Relaxed structures from a DFT study of Sb on Ti's site in TiC (Fm-3m)

They can include metastable forms and reference structures, such as a clean host or a free molecule. Learned potentials proposed many of the starting structures, and made any amorphous part.

A periodic cell (C64SbTi63), relaxed in PBEsol:
128
Lattice="0 8.5862 8.5862 8.5862 0 8.5862 8.5862 8.5862 0" pbc="T T T"
C 2.147 2.151 2.148
Ti 4.295 2.151 2.148
C 4.291 4.295 2.148
Ti 6.435 4.291 2.148
C 6.435 6.439 2.148
Ti 2.166 0.001 2.168
Ti 8.584 6.418 2.168
C 8.585 8.588 2.197
Ti 4.291 0.002 4.293
Ti 2.147 2.151 4.296
C 4.291 2.15 4.293
Ti 6.435 2.15 4.289
C 2.147 4.295 4.293
Ti 4.291 4.295 4.293
C 6.435 4.295 4.292
Ti 8.584 4.295 4.293
C 4.291 6.439 4.292
Ti 6.435 6.439 4.296
C 8.584 6.437 4.297
Ti 10.733 6.439 4.296
C 6.434 8.588 4.297
Ti 8.584 8.588 4.302
C 10.734 8.588 4.296
C 8.584 10.738 4.298
Ti 6.414 0.001 6.417
Ti 4.288 2.151 6.437
C 6.435 2.15 6.437
Ti 8.584 2.17 6.418
Ti 2.147 4.291 6.437
C 4.291 4.294 6.437
Ti 6.435 4.298 6.437
C 8.584 4.299 6.436
Ti 10.733 4.297 6.437
C 2.147 6.439 6.437
Ti 4.295 6.439 6.437
C 6.437 6.441 6.439
Ti 8.584 6.443 6.441
C 10.73 6.441 6.439
Ti 12.873 6.439 6.437
C 4.295 8.588 6.435
Ti 6.44 8.588 6.441
C 8.584 8.588 6.444
Ti 10.728 8.588 6.442
C 12.873 8.588 6.436
C 6.437 10.734 6.439
Ti 8.584 10.732 6.441
C 10.731 10.734 6.439
C 8.584 12.877 6.435
Sb 8.584 0.001 8.586
Ti 6.414 2.17 8.586
C 8.585 2.198 8.586
Ti 10.753 2.17 8.586
Ti 4.291 4.295 8.586
C 6.434 4.299 8.586
Ti 8.583 4.304 8.586
C 10.734 4.299 8.586
Ti 12.877 4.295 8.586
Ti 2.166 6.419 8.586
C 4.296 6.437 8.586
Ti 6.439 6.444 8.585
C 8.584 6.446 8.585
Ti 10.728 6.443 8.586
C 12.873 6.437 8.586
Ti 15.002 6.419 8.586
C 2.195 8.588 8.586
Ti 4.3 8.588 8.586
C 6.442 8.588 8.585
Ti 8.584 8.588 8.586
C 10.726 8.588 8.585
Ti 12.868 8.587 8.586
C 14.973 8.588 8.586
C 4.296 10.738 8.586
Ti 6.44 10.732 8.585
C 8.584 10.73 8.586
Ti 10.728 10.732 8.586
C 12.873 10.738 8.586
C 6.434 12.877 8.585
Ti 8.584 12.872 8.585
C 10.734 12.877 8.586
C 8.584 14.976 8.586
Ti 6.435 4.298 10.734
C 8.584 4.299 10.736
Ti 10.733 4.298 10.734
Ti 4.295 6.439 10.734
C 6.437 6.441 10.732
Ti 8.584 6.444 10.73
C 10.731 6.441 10.732
Ti 12.874 6.439 10.735
C 4.296 8.588 10.736
Ti 6.439 8.588 10.73
C 8.584 8.587 10.728
Ti 10.728 8.588 10.73
C 12.873 8.588 10.736
C 6.437 10.735 10.732
Ti 8.584 10.732 10.73
C 10.731 10.734 10.732
Ti 12.874 10.737 10.735
C 15.022 10.736 10.734
C 8.584 12.877 10.736
Ti 10.733 12.877 10.735
C 12.877 12.881 10.734
C 10.733 15.025 10.734
Ti 8.585 2.17 10.754
Ti 15.003 8.587 10.755
Ti 8.584 4.295 12.879
Ti 6.435 6.439 12.875
C 8.584 6.437 12.875
Ti 10.733 6.439 12.875
C 6.434 8.588 12.874
Ti 8.584 8.588 12.87
C 10.734 8.588 12.875
Ti 12.878 8.588 12.879
C 8.584 10.738 12.874
Ti 10.733 10.736 12.876
C 12.877 10.736 12.879
Ti 15.021 10.737 12.882
C 10.733 12.881 12.879
Ti 12.877 12.881 12.879
C 15.021 12.881 12.879
C 12.877 15.025 12.879
Ti 8.584 6.419 15.003
C 8.584 8.588 14.975
Ti 10.753 8.587 15.003
C 10.733 10.736 15.023
Ti 12.88 10.736 15.023
C 12.877 12.881 15.023
Ti 15.021 12.878 15.023
C 15.022 15.025 15.023
